Relaxed surfaces of Pt4TlP2As4 (Cc)

Miller indices refer to the conventional cell with roughly a = 8.4 Å, b = 8.3 Å, c = 11.8 Å, beta = 89.8°. A slab's termination, or an adsorbate's site, needn't be the most stable one. Unless it was free, the lattice is the bulk crystal's, which may come from another functional.

A (001) slab (8 As, 4 P, 8 Pt and 2 Tl atoms), relaxed in RPBE with the first 15 atoms held:
22
Lattice="5.9935 0 0 0.2166 5.9896 0 0 0 24.6859" pbc="T T F"
As 0.859 0.547 5.863
Tl 3.416 2.631 6.357
Pt 0.378 2.803 6.821
Pt 3.175 5.649 6.821
As 5.594 5.168 7.302
P 0.829 2.323 8.98
P 2.519 5.307 8.982
Pt 0.08 0.078 9.6
Pt 3.025 3.075 9.574
As 3.68 0.754 10.241
As 5.4 3.727 10.257
As 0.609 0.882 11.929
Tl 2.577 3.614 12.594
Pt 2.971 0.518 12.671
Pt 5.655 3.072 12.691
As 5.331 5.462 13.291
P 2.463 0.712 15.012
P 5.513 2.322 14.971
Pt 0.183 0.074 15.447
Pt 3.326 2.905 15.534
As 1.085 3.738 15.962
As 4.118 5.237 16.21

A (001) slab with C added as an adsorbate (8 As, 1 C, 4 P, 8 Pt and 2 Tl atoms), relaxed in RPBE with the first 15 atoms held:
23
Lattice="5.9935 0 0 0.2166 5.9896 0 0 0 24.6859" pbc="T T F"
As 4.142 5.26 5.965
As 1.113 3.759 6.199
Pt 3.353 2.926 6.643
Pt 0.213 0.098 6.715
P 2.49 0.733 7.168
P 5.542 2.348 7.203
As 5.382 5.478 8.86
Pt 2.971 0.518 9.515
Pt 5.655 3.072 9.495
Tl 2.577 3.614 9.592
As 0.609 0.882 10.257
As 3.68 0.754 11.945
As 5.4 3.727 11.929
Pt 0.08 0.078 12.586
Pt 3.025 3.075 12.612
P 2.477 5.268 13.063
P 0.843 2.322 13.261
As 5.431 5.359 14.773
Pt 2.99 5.448 15.338
Pt 0.761 3.202 15.47
Tl 3.925 2.503 15.87
C 0.946 5.27 16.025
As 1.321 0.975 16.753

A (001) slab with C added as an adsorbate (8 As, 1 C, 4 P, 8 Pt and 2 Tl atoms), relaxed in RPBE with the first 15 atoms held:
23
Lattice="5.9935 0 0 0.2166 5.9896 0 0 0 24.6859" pbc="T T F"
As 4.142 5.26 5.965
As 1.113 3.759 6.199
Pt 3.353 2.926 6.643
Pt 0.213 0.098 6.715
P 2.49 0.733 7.168
P 5.542 2.348 7.203
As 5.382 5.478 8.86
Pt 2.971 0.518 9.515
Pt 5.655 3.072 9.495
Tl 2.577 3.614 9.592
As 0.609 0.882 10.257
As 3.68 0.754 11.945
As 5.4 3.727 11.929
Pt 0.08 0.078 12.586
Pt 3.025 3.075 12.612
P 2.503 5.296 13.108
P 0.82 2.311 13.236
As 5.515 5.28 14.87
Pt 3.069 5.373 15.397
Tl 3.822 2.273 15.511
Pt 0.73 3.129 15.48
C 1.62 4.573 16.537
As 0.798 0.458 16.575

A (001) slab with CH3 added as an adsorbate (8 As, 1 C, 3 H, 4 P, 8 Pt and 2 Tl atoms), relaxed in RPBE with the first 15 atoms held:
26
Lattice="5.9935 0 0 0.2166 5.9896 0 0 0 24.6859" pbc="T T F"
As 0.859 0.547 5.863
Tl 3.416 2.631 6.357
Pt 0.378 2.803 6.821
Pt 3.175 5.649 6.821
As 5.594 5.168 7.302
P 0.829 2.323 8.98
P 2.519 5.307 8.982
Pt 0.08 0.078 9.6
Pt 3.025 3.075 9.574
As 3.68 0.754 10.241
As 5.4 3.727 10.257
As 0.609 0.882 11.929
Tl 2.577 3.614 12.594
Pt 2.971 0.518 12.671
Pt 5.655 3.072 12.691
As 5.336 5.455 13.299
P 2.475 0.742 15.017
P 5.533 2.329 14.952
Pt 0.203 0.088 15.457
Pt 3.34 2.928 15.489
As 1.088 3.723 16.081
As 4.136 5.245 16.147
C 0.799 3.348 18.022
H 1.048 2.301 18.224
H 5.747 3.551 18.282
H 1.464 4.007 18.593

A (001) slab with CH3 added as an adsorbate (8 As, 1 C, 3 H, 4 P, 8 Pt and 2 Tl atoms), relaxed in RPBE with the first 15 atoms held:
26
Lattice="5.9935 0 0 0.2166 5.9896 0 0 0 24.6859" pbc="T T F"
As 4.142 5.26 5.965
As 1.113 3.759 6.199
Pt 3.353 2.926 6.643
Pt 0.213 0.098 6.715
P 2.49 0.733 7.168
P 5.542 2.348 7.203
As 5.382 5.478 8.86
Pt 2.971 0.518 9.515
Pt 5.655 3.072 9.495
Tl 2.577 3.614 9.592
As 0.609 0.882 10.257
As 3.68 0.754 11.945
As 5.4 3.727 11.929
Pt 0.08 0.078 12.586
Pt 3.025 3.075 12.612
P 2.5 5.29 13.127
P 0.836 2.307 13.158
As 5.525 5.121 14.815
Pt 0.304 2.83 15.348
Pt 3.173 5.621 15.334
Tl 3.385 2.634 15.787
As 0.815 0.539 16.162
C 0.469 0.22 18.117
H 0.832 5.147 18.344
H 5.436 0.522 18.358
H 1.178 0.825 18.698
